Relaxed structures from a DFT study of a vacancy of S beside a vacancy of S in the same plane in free-standing monolayer 1T-PtS2

They can include metastable forms and reference structures, such as a clean host or a free molecule. Learned potentials proposed many of the starting structures, and made any amorphous part.

A slab (Pt25S48, charge -2), relaxed in r2SCAN+rVV10:
73
Lattice="17.6178 0 0 -8.8089 15.2574 0 0 0 18" pbc="T T F"
S 1.717 1.008 7.744
S 5.283 1.026 7.748
S -0.005 4.067 7.667
S 3.626 4.135 7.677
S -1.792 7.086 7.743
S 1.871 7.176 7.676
S 12.183 7.19 7.715
S 0.006 10.166 7.747
S 8.795 13.058 7.716
S 8.825 1.033 7.783
S 12.366 1.037 7.796
S 15.913 1.012 7.807
S 7.07 4.081 7.818
S 10.58 4.075 7.822
S 14.118 4.121 7.806
S 5.313 7.136 7.819
S 8.788 7.117 7.84
S -3.546 10.162 7.763
S 3.546 10.185 7.817
S 7.035 10.155 7.839
S 10.549 10.159 7.811
S -5.305 13.209 7.764
S -1.761 13.224 7.751
S 1.784 13.229 7.783
S 5.296 13.228 7.822
Pt -1.696 3.088 8.831
Pt 1.673 3.029 8.914
Pt -0.063 6.039 8.913
Pt 0.004 0.036 8.996
Pt 3.503 0.008 8.978
Pt 7.044 0.004 9
Pt 10.59 0.011 9.026
Pt 14.138 0.029 9.038
Pt 5.255 3.054 9.005
Pt 12.38 3.075 9.038
Pt -3.49 6.089 8.995
Pt 3.495 6.087 9.001
Pt -1.765 9.133 8.977
Pt 1.749 9.127 9.003
Pt 12.331 9.144 9.035
Pt -3.528 12.204 9
Pt 0.001 12.201 8.999
Pt 10.561 12.21 9.036
Pt 8.818 3.05 9.059
Pt 7.038 6.095 9.086
Pt 10.577 6.106 9.064
Pt 5.274 9.15 9.085
Pt 8.803 9.151 9.08
Pt 3.527 12.215 9.058
Pt 7.052 12.209 9.064
S 3.441 2.05 10.192
S 14.217 2.105 10.238
S 1.68 5.039 10.162
S -3.497 8.109 10.237
S -0.027 8.059 10.19
S -1.759 11.181 10.233
S -3.529 14.247 10.234
S 0.001 14.241 10.248
S -7.059 14.277 10.239
S 7.024 2.021 10.268
S 10.603 2.033 10.286
S 5.235 5.06 10.285
S 8.819 5.067 10.331
S 12.385 5.108 10.274
S 3.476 8.107 10.284
S 7.034 8.13 10.333
S 10.582 8.138 10.307
S -5.267 11.2 10.279
S 1.739 11.176 10.267
S 5.274 11.207 10.331
S 8.815 11.198 10.307
S 3.538 14.269 10.286
S 7.092 14.274 10.275

A slab (Pt25S48, charge -2), relaxed in rev-vdW-DF2:
73
Lattice="17.756 0 0 -8.878 15.3771 0 0 0 18" pbc="T T F"
S 1.734 1.016 7.74
S 0.007 4.105 7.658
S 3.639 4.158 7.702
S -1.805 7.145 7.739
S 1.869 7.223 7.701
S 12.272 7.245 7.711
S 8.859 13.156 7.711
S 5.327 1.035 7.757
S 8.896 1.042 7.796
S 12.467 1.047 7.808
S 16.039 1.029 7.81
S 7.123 4.111 7.835
S 10.664 4.104 7.833
S 14.237 4.15 7.81
S 5.348 7.188 7.836
S 8.855 7.17 7.847
S -3.572 10.243 7.761
S 0.009 10.247 7.755
S 7.086 10.234 7.847
S 10.627 10.236 7.806
S 3.571 10.264 7.834
S -5.345 13.314 7.762
S -1.771 13.33 7.758
S 1.8 13.335 7.796
S 5.335 13.334 7.833
Pt -1.686 3.126 8.834
Pt 1.68 3.05 8.917
Pt -0.069 6.083 8.916
Pt 0.008 0.036 8.992
Pt 3.532 0.006 8.979
Pt 7.101 0.004 9.009
Pt 10.677 0.013 9.038
Pt 14.255 0.036 9.047
Pt 5.293 3.075 9.019
Pt 12.485 3.101 9.047
Pt -3.515 6.14 8.991
Pt 3.515 6.13 9.019
Pt -1.78 9.207 8.978
Pt 1.759 9.198 9.018
Pt 12.428 9.214 9.032
Pt -3.555 12.3 9
Pt 0.003 12.298 9.009
Pt 10.642 12.307 9.032
Pt 8.89 3.074 9.072
Pt 7.092 6.142 9.1
Pt 10.661 6.153 9.069
Pt 5.314 9.222 9.099
Pt 8.871 9.222 9.084
Pt 3.556 12.312 9.072
Pt 7.108 12.306 9.069
S 3.461 2.06 10.201
S 14.343 2.13 10.246
S 1.682 5.072 10.174
S -0.036 8.12 10.2
S -3.526 8.171 10.234
S -1.776 11.268 10.236
S -7.116 14.389 10.235
S -3.559 14.356 10.237
S 7.078 2.037 10.279
S 10.692 2.052 10.296
S 5.27 5.098 10.3
S 8.894 5.109 10.342
S 12.489 5.154 10.276
S 3.499 8.166 10.299
S 7.091 8.194 10.342
S 10.667 8.203 10.306
S -5.311 11.286 10.272
S 1.752 11.262 10.278
S 5.32 11.299 10.342
S 8.886 11.287 10.307
S 0.002 14.353 10.257
S 3.572 14.384 10.296
S 7.156 14.389 10.277
